Relaxed point defects in Ba8In8O19 (Cm)

Each is one defect in a periodic cell, named by the atoms that it adds and removes. Nearby atoms may have rearranged, and its site needn't be the most stable one. Unless it was free, the lattice is the bulk crystal's, which may come from another functional.

O in place of one In atom (Ba24In23O58, charge +3), loosely relaxed in r2SCAN:
105
Lattice="-8.8768 0 8.4967 4.0715 8.296 8.4924 -4.0715 8.296 -8.4924" pbc="T T T"
In -6.29 8.307 -5.671
Ba -3.985 5.941 -4.309
Ba -3.962 10.642 -4.294
In -5.895 8.302 -2.621
O -1.687 10.145 -2.513
O -1.766 6.398 -2.439
In -2.033 4.168 -2.168
O -4.158 12.279 -2.158
In -2 12.363 -2.195
O -4.189 4.32 -2.107
O -6.603 10.15 -1.972
O -6.605 6.462 -1.942
In -10.818 8.327 -1.844
In -2.084 8.298 -1.753
O -4.129 8.305 -1.405
Ba -8.469 6.009 -0.064
O -9.826 8.334 -0.051
O -2.029 12.395 -0.065
O -6.383 4.099 -0.006
O -2.085 4.211 -0.038
Ba -4.378 6.04 0.04
O -0.882 8.283 0.021
Ba 0.039 2.261 0.101
Ba -8.248 10.496 0.111
Ba -4.411 10.569 0.115
O -7.241 7.745 1.793
O -1.815 14.823 1.841
O -1.958 1.837 1.851
In -10.359 8.249 1.924
In -1.788 8.301 1.928
O -6.27 10.487 2.012
In -6.513 3.978 2.106
O -4.365 4.071 2.142
In -2.169 4.093 2.084
O -8.653 4.202 2.121
O 0.021 4.216 2.103
O 0.022 12.322 2.1
O -8.661 12.414 2.118
In -2.137 12.547 2.072
In -6.437 12.576 2.078
O -4.25 12.75 2.122
O -2.525 6.422 2.182
O -2.508 10.183 2.198
O -11.037 6.39 2.287
O -6.548 6.559 2.29
O -10.976 10.114 2.36
O -8.293 8.155 2.735
O -0.022 8.305 3.103
Ba -8.531 10.586 4.104
Ba -4.424 10.687 4.062
O -2.205 4.009 4.192
O -6.553 4.212 4.202
Ba -4.338 5.949 4.183
O -6.548 12.475 4.234
O -2.177 12.618 4.201
Ba -4.388 2.292 4.289
Ba -8.663 5.919 4.255
Ba -0.15 5.921 4.253
Ba -0.21 10.664 4.28
Ba -4.412 14.321 4.318
O -6.506 1.839 5.829
O -2.188 6.418 5.915
O -6.455 14.74 6.025
O -2.186 10.231 6.052
In -6.572 3.973 6.337
In -2.273 4.097 6.316
O -4.451 4.237 6.326
O 1.712 6.415 6.267
O -6.866 10.168 6.293
O 1.629 10.176 6.34
In -2.294 12.505 6.323
O -8.742 12.617 6.339
In -6.584 12.554 6.326
O -8.757 3.914 6.357
O -6.907 6.374 6.366
O -4.442 12.352 6.35
In -6.389 8.268 6.49
In 2.193 8.302 6.469
In -2.413 8.298 6.637
O -4.454 8.269 7.162
Ba -8.783 10.742 8.332
O -2.274 4.38 8.399
Ba -8.783 5.819 8.356
Ba -0.08 5.942 8.38
O -1.301 8.289 8.391
Ba -4.487 10.641 8.446
Ba -0.139 10.662 8.432
O -6.619 12.549 8.448
O -6.624 3.933 8.451
Ba -4.506 5.906 8.477
Ba -8.804 14.312 8.538
O -6.538 6.439 10.3
O -6.465 10.131 10.329
In -1.967 8.269 10.363
In -7.172 8.295 10.527
In -6.697 4.112 10.572
In -6.71 12.436 10.577
O -2.813 6.461 10.702
O -2.794 10.108 10.665
O -0.243 8.299 11.488
O -6.744 4.27 12.684
Ba -4.572 5.972 12.665
Ba -4.585 10.573 12.652
O -6.762 12.286 12.701
O -4.732 8.32 15.567

O in place of one In atom (Ba24In23O58, charge -1), loosely relaxed in r2SCAN:
105
Lattice="-8.8768 0 8.4967 4.0715 8.296 8.4924 -4.0715 8.296 -8.4924" pbc="T T T"
In -6.25 8.291 -5.643
Ba -3.947 5.886 -4.309
Ba -3.948 10.699 -4.31
In -5.926 8.292 -2.642
O -1.812 6.345 -2.492
O -1.815 10.241 -2.492
In -2.016 4.065 -2.179
O -4.18 4.229 -2.163
O -4.18 12.356 -2.163
In -2.017 12.522 -2.179
O -6.602 6.42 -1.987
O -6.6 10.166 -1.988
In -2.105 8.293 -1.934
In -10.746 8.292 -1.723
O -4.152 8.292 -1.518
O -2.033 4.184 -0.056
O -1.095 8.292 -0.101
O -2.032 12.402 -0.056
Ba -8.331 5.958 0.027
Ba -4.379 5.975 -0.004
Ba -8.331 10.625 0.028
Ba -4.377 10.609 -0.005
O -9.689 8.29 0.091
O -6.269 6.089 1.817
O -6.267 10.496 1.811
O -1.81 1.786 1.88
In -1.808 8.292 1.86
O -1.81 14.797 1.881
In -6.438 4.017 2.014
In -6.44 12.568 2.014
O -4.26 3.826 2.088
In -2.144 4.068 2.061
O 0.023 4.269 2.102
In -10.304 8.291 2.074
O -2.556 10.179 2.15
O 0.024 12.314 2.102
In -2.144 12.517 2.061
O -4.261 12.757 2.091
O -2.557 6.405 2.152
O -10.981 6.407 2.306
O -10.983 10.177 2.303
O -0.072 8.292 2.991
O -8.941 8.29 3.842
Ba -4.478 5.967 4.004
O -7.448 8.307 4.044
Ba -4.482 10.616 4
O -2.172 3.985 4.172
O -6.471 4.114 4.212
Ba -8.635 5.809 4.215
Ba -0.154 5.982 4.23
Ba -0.153 10.601 4.229
Ba -8.641 10.776 4.215
O -6.475 12.468 4.212
O -2.171 12.601 4.172
Ba -4.371 2.296 4.303
Ba -4.372 14.288 4.304
O -2.192 6.421 5.8
In 2.439 8.292 5.791
O -2.195 10.163 5.796
O -6.366 1.842 6.009
O -6.368 14.74 6.009
In -6.624 8.292 6.113
O -8.73 3.913 6.345
In -6.558 4.052 6.349
In -2.287 4.202 6.277
O -4.439 4.306 6.323
O -4.439 12.279 6.321
In -2.288 12.383 6.276
In -6.559 12.529 6.349
O -8.732 12.671 6.346
O 1.722 10.116 6.449
O -6.926 6.343 6.478
O 1.721 6.47 6.451
In -2.524 8.293 6.471
O -6.926 10.24 6.484
O -4.611 8.292 6.629
O -1.576 8.293 8.325
O -2.296 4.508 8.358
Ba -8.776 5.927 8.39
Ba -4.58 6.053 8.415
Ba -0.058 6.056 8.383
Ba -4.578 10.533 8.415
Ba -0.056 10.529 8.382
Ba -8.777 10.657 8.392
O -2.295 12.078 8.357
Ba -8.833 2.248 8.52
O -6.61 3.969 8.453
O -6.612 12.615 8.453
Ba -8.834 14.336 8.52
O -6.571 6.509 10.242
O -6.569 10.073 10.244
In -2 8.293 10.358
O -4.568 4.175 10.576
In -6.688 4.257 10.55
In -6.688 12.328 10.551
O -4.567 12.408 10.577
O -2.802 6.468 10.698
O -2.801 10.119 10.696
In -6.847 8.29 11.267
O -0.211 8.293 11.381
O -6.747 4.369 12.678
Ba -4.465 5.992 12.659
Ba -4.465 10.592 12.657
O -6.746 12.217 12.678
O -4.677 8.292 15.485

O in place of one In atom (Ba24In23O58, charge -3), loosely relaxed in r2SCAN:
105
Lattice="-8.8768 0 8.4967 4.0715 8.296 8.4924 -4.0715 8.296 -8.4924" pbc="T T T"
In -6.345 8.295 -5.703
Ba -4.022 5.908 -4.361
Ba -4.022 10.683 -4.362
In -5.981 8.295 -2.697
O -1.827 6.387 -2.555
O -1.83 10.202 -2.558
In -2.036 4.152 -2.213
O -4.207 4.304 -2.19
O -4.207 12.287 -2.191
In -2.037 12.439 -2.213
O -6.674 6.448 -2.016
O -6.672 10.143 -2.017
In -2.156 8.295 -1.933
In -10.814 8.294 -1.822
O -4.206 8.295 -1.557
O -2.05 4.24 -0.1
O -1.153 8.295 -0.104
O -2.051 12.348 -0.1
Ba -4.406 6.007 -0.005
Ba -8.356 6.06 0.035
O -9.803 8.296 -0.01
Ba -8.356 10.532 0.035
Ba -4.406 10.584 -0.007
Ba -0.021 14.331 -0.047
O -1.864 1.792 1.842
O -1.866 14.796 1.844
O -6.265 6.182 1.857
In -1.837 8.295 1.868
O -6.264 10.41 1.856
O -4.283 3.817 2.016
In -6.444 4.099 2.033
In -2.177 4.067 2.016
In -10.48 8.296 1.978
In -6.445 12.493 2.032
In -2.177 12.521 2.017
O -4.284 12.772 2.019
O -8.68 4.256 2.113
O -0.037 4.311 2.071
O -11.267 6.403 2.116
O -2.536 6.395 2.112
O -11.266 10.189 2.115
O -2.536 10.196 2.111
O -8.68 12.335 2.111
O -0.037 12.281 2.071
O -0.079 8.295 2.969
O -8.943 8.296 3.267
Ba -4.418 5.978 3.987
Ba -4.42 10.614 3.984
O -2.204 3.995 4.147
O -2.202 12.595 4.148
O -6.513 4.165 4.193
Ba -8.59 6.036 4.192
Ba -0.182 5.975 4.231
Ba -8.593 10.557 4.192
Ba -0.179 10.614 4.23
O -6.515 12.426 4.193
Ba -4.447 2.314 4.263
Ba -4.447 14.276 4.265
O -4.375 8.298 5.036
In 2.417 8.294 5.74
O -6.46 1.867 5.953
O -2.07 6.395 6.021
O -2.065 10.195 6.024
O -6.458 14.722 5.954
O -8.746 4.02 6.331
In -6.577 4.119 6.318
In -2.318 4.187 6.269
O -4.458 4.27 6.315
O -4.458 12.318 6.315
In -2.318 12.402 6.27
In -6.577 12.47 6.318
O -8.746 12.57 6.333
O 1.742 6.431 6.379
O -6.873 6.451 6.391
In -5.979 8.295 6.358
O -6.875 10.138 6.39
O 1.743 10.159 6.376
In -2.718 8.295 6.547
O -4.464 8.296 7.821
Ba -0.127 6.038 8.275
O -1.441 8.295 8.319
Ba -0.126 10.552 8.274
Ba -8.897 2.26 8.449
O -6.649 3.989 8.426
O -2.305 4.347 8.376
Ba -8.745 5.975 8.369
Ba -8.744 10.615 8.369
O -2.306 12.244 8.377
O -6.648 12.602 8.426
Ba -4.57 5.883 8.554
Ba -4.569 10.708 8.555
O -6.606 6.445 10.324
In -2.065 8.296 10.281
O -6.603 10.146 10.326
In -6.757 4.143 10.544
In -6.757 12.45 10.544
O -2.792 6.433 10.718
O -2.791 10.16 10.718
In -6.848 8.295 11.232
O -0.303 8.296 11.413
Ba -4.536 5.875 12.638
Ba -4.538 10.713 12.636
O -6.799 4.274 12.659
O -6.801 12.318 12.659
O -4.735 8.294 15.457

O in place of one In atom (Ba24In23O58, charge -5), relaxed in r2SCAN:
105
Lattice="-8.8768 0 8.4967 4.0715 8.296 8.4924 -4.0715 8.296 -8.4924" pbc="T T T"
O -4.077 8.296 -6.034
In -6.141 8.296 -5.875
Ba -3.786 6.079 -4.48
Ba -3.785 10.512 -4.477
In -5.998 8.296 -2.674
O -1.761 6.416 -2.561
O -1.761 10.174 -2.561
O -4.195 4.362 -2.153
O -4.195 12.228 -2.153
In -2.002 4.035 -2.149
In -2.002 12.554 -2.148
In -10.806 8.295 -2.013
In -2.134 8.295 -1.863
O -6.744 6.517 -1.785
O -6.744 10.075 -1.786
O -4.168 8.296 -1.491
O -2.133 4.399 -0.083
O -10.328 8.295 -0.059
O -1.101 8.295 -0.051
O -2.134 12.19 -0.083
Ba -4.326 6.052 0.004
Ba -4.326 10.539 0.004
Ba -8.679 6.305 0.36
Ba -8.679 10.285 0.363
O -2.112 1.91 1.686
O -2.11 14.681 1.689
O -6.122 6.433 1.947
In -1.728 8.296 1.932
O -6.124 10.157 1.946
In -2.125 4.055 2.022
In -2.124 12.536 2.022
O -4.289 3.999 2.134
O -8.536 4.154 2.117
In -6.416 4.161 2.068
O -0.001 4.291 2.061
O -0.001 12.299 2.06
O -8.536 12.437 2.117
In -6.417 12.431 2.069
O -4.289 12.591 2.135
O -2.476 6.424 2.235
O -2.476 10.169 2.236
O -10.761 6.036 2.263
O -10.761 10.553 2.263
O -8.444 8.296 2.698
In -6.423 8.295 2.88
O -0.03 8.296 3.109
Ba -8.784 6.044 4.105
Ba -8.783 10.546 4.105
Ba -4.356 2.268 4.241
O -2.164 3.911 4.192
O -6.501 4.294 4.196
Ba -4.217 5.856 4.151
Ba -4.219 10.734 4.15
O -6.503 12.297 4.197
O -2.164 12.68 4.192
Ba -4.357 14.323 4.242
Ba -0.191 5.88 4.281
Ba -0.191 10.711 4.28
O -6.395 1.896 5.821
In -6.134 8.294 5.846
In 2.321 8.295 5.768
O -6.393 14.692 5.827
O -2.155 6.383 5.971
O -2.155 10.208 5.972
In -6.558 4.142 6.316
O -4.404 4.291 6.288
O -4.403 12.299 6.288
In -6.558 12.446 6.317
O -8.725 3.933 6.387
In -2.29 3.92 6.361
O -6.866 6.443 6.448
O 1.556 6.483 6.411
O -6.869 10.147 6.444
O 1.556 10.107 6.409
O -8.725 12.66 6.392
In -2.29 12.671 6.361
In -2.423 8.295 6.589
O -4.441 8.295 7.1
Ba -8.715 5.908 8.335
Ba -8.715 10.682 8.335
O -6.538 4.044 8.415
Ba -4.495 5.941 8.441
Ba -0.089 5.983 8.391
O -1.401 8.295 8.398
Ba -4.493 10.649 8.442
Ba -0.089 10.607 8.39
O -6.536 12.542 8.416
O -2.255 4.293 8.452
O -2.254 12.3 8.452
Ba -8.509 1.919 8.853
Ba -8.509 14.668 8.852
O -6.526 6.512 10.265
O -6.525 10.076 10.264
In -1.948 8.295 10.397
In -6.665 4.323 10.579
In -6.665 12.267 10.579
O -2.687 6.436 10.728
O -2.688 10.156 10.723
In -6.817 8.294 11.319
O -0.151 8.295 11.409
O -6.722 4.45 12.743
Ba -4.441 5.925 12.691
Ba -4.441 10.664 12.688
O -6.723 12.14 12.742
O -4.735 8.294 15.232

O in place of one In atom (Ba24In23O58, charge +2, atomic moments summing to 0.7 μB), loosely relaxed in r2SCAN:
105
Lattice="-8.8768 0 8.4967 4.0715 8.296 8.4924 -4.0715 8.296 -8.4924" pbc="T T T"
In -6.305 8.308 -5.691
Ba -3.997 5.898 -4.344
Ba -3.992 10.695 -4.325
In -5.945 8.304 -2.669
O -1.717 10.148 -2.571
O -1.799 6.399 -2.505
In -2.046 4.176 -2.177
O -4.163 12.295 -2.162
In -2.014 12.355 -2.211
O -4.194 4.318 -2.115
O -6.64 6.456 -1.977
O -6.621 10.163 -2
In -10.816 8.317 -1.851
In -2.167 8.299 -1.85
O -4.197 8.307 -1.468
Ba -8.525 5.988 -0.116
O -9.806 8.333 -0.065
O -1.088 8.279 -0.059
O -2.048 12.352 -0.071
O -6.382 4.126 -0.013
O -2.105 4.268 -0.04
Ba -4.391 6.062 0.025
Ba 0.039 2.307 0.112
Ba -8.269 10.495 0.089
Ba -4.407 10.555 0.1
O -7.278 7.702 1.729
O -1.837 14.808 1.825
O -1.986 1.864 1.853
In -10.393 8.24 1.892
In -1.79 8.309 1.903
O -6.243 10.447 1.995
In -6.508 4.052 2.115
O -4.376 4.124 2.149
In -2.188 4.169 2.091
O -8.634 4.268 2.125
O 0.009 4.279 2.083
O 0.017 12.263 2.079
O -8.635 12.355 2.131
In -6.425 12.53 2.085
In -2.147 12.496 2.076
O -4.255 12.729 2.126
O -11.065 6.375 2.234
O -2.562 6.453 2.236
O -2.532 10.179 2.234
O -6.514 6.579 2.288
O -11.008 10.108 2.324
O -8.302 8.137 2.661
O 0.075 8.316 2.865
Ba -8.523 10.521 4.099
Ba -4.45 10.613 4.096
O -2.194 4.037 4.188
O -6.547 4.241 4.223
Ba -4.373 6.019 4.249
Ba -0.103 6.004 4.205
Ba -0.161 10.591 4.236
O -6.543 12.432 4.237
O -2.159 12.598 4.194
Ba -4.404 2.332 4.293
Ba -8.652 5.964 4.265
Ba -4.43 14.29 4.319
O -6.51 1.859 5.869
O -2.146 6.439 5.918
O -2.136 10.213 6.048
O -6.465 14.699 6.073
O -6.824 10.136 6.235
In -2.264 4.131 6.305
O -4.44 4.256 6.341
O -6.855 6.391 6.332
O 1.737 6.421 6.27
O -4.438 12.316 6.341
In -6.595 12.458 6.33
In -2.286 12.48 6.306
O -8.756 12.574 6.342
O -8.77 3.955 6.377
In -6.576 4.041 6.357
O 1.65 10.174 6.355
In 2.227 8.304 6.5
In -2.398 8.3 6.691
In -6.466 8.278 6.948
O -4.412 8.271 7.253
Ba -8.817 5.876 8.336
Ba -8.833 10.684 8.305
O -2.265 4.363 8.405
Ba -0.063 5.932 8.387
O -1.252 8.294 8.43
Ba -0.134 10.689 8.443
O -6.628 3.969 8.467
Ba -4.486 5.886 8.527
Ba -4.456 10.659 8.5
O -6.627 12.474 8.452
Ba -8.799 14.255 8.536
In -7.067 8.297 10.202
In -1.953 8.278 10.393
O -6.402 6.413 10.516
O -6.314 10.144 10.54
In -6.687 4.151 10.58
In -6.7 12.38 10.583
O -2.777 6.449 10.727
O -2.734 10.15 10.679
O -0.249 8.299 11.549
O -6.775 4.275 12.682
Ba -4.577 5.941 12.668
Ba -4.573 10.603 12.661
O -6.773 12.29 12.703
O -4.719 8.315 15.647
